Relaxed structures from a DFT study of gaseous AlH3(AsH3); name: (arsine)trihydridoaluminium

They can include metastable forms and fragments. An ion may have rearranged or come apart. Learned potentials proposed many of the starting structures.

The neutral form of AlH3(AsH3) (1 Al, 1 As and 6 H atoms, singlet), relaxed in ωB97X-D3(BJ):
8
pbc="F F F"
Al 1.05 0.052 -1.077
H 1.071 -1.51 -1.392
H 0.258 1.019 -2.065
H 2.212 0.665 -0.176
As -0.762 -0.037 0.782
H -1.184 1.234 1.462
H -2.13 -0.562 0.453
H -0.514 -0.86 2.014

The cation of AlH3(AsH3) (1 Al, 1 As and 6 H atoms, charge +1, doublet), relaxed in ωB97X-D3(BJ):
8
pbc="F F F"
Al 1.18 -0.129 -0.569
H 1.812 -1.451 -1.074
H 1.255 1.441 -1.125
H 1.833 1.239 0.123
As -1.088 -0.25 0.465
H -1.64 1.056 0.932
H -2.163 -0.783 -0.424
H -1.19 -1.123 1.672

The anion of AlH3(AsH3) (1 Al, 1 As and 6 H atoms, charge -1, doublet), relaxed in ωB97X-D3(BJ):
8
pbc="F F F"
Al 1.097 0.473 -0.542
H 1.266 -1.01 -1.2
H 0.308 1.492 -1.545
H 2.537 1.089 -0.072
As -1.932 -0.339 1.361
H -2.117 -0.298 -0.144
H 0.138 0.309 0.833
H -1.298 -1.717 1.308
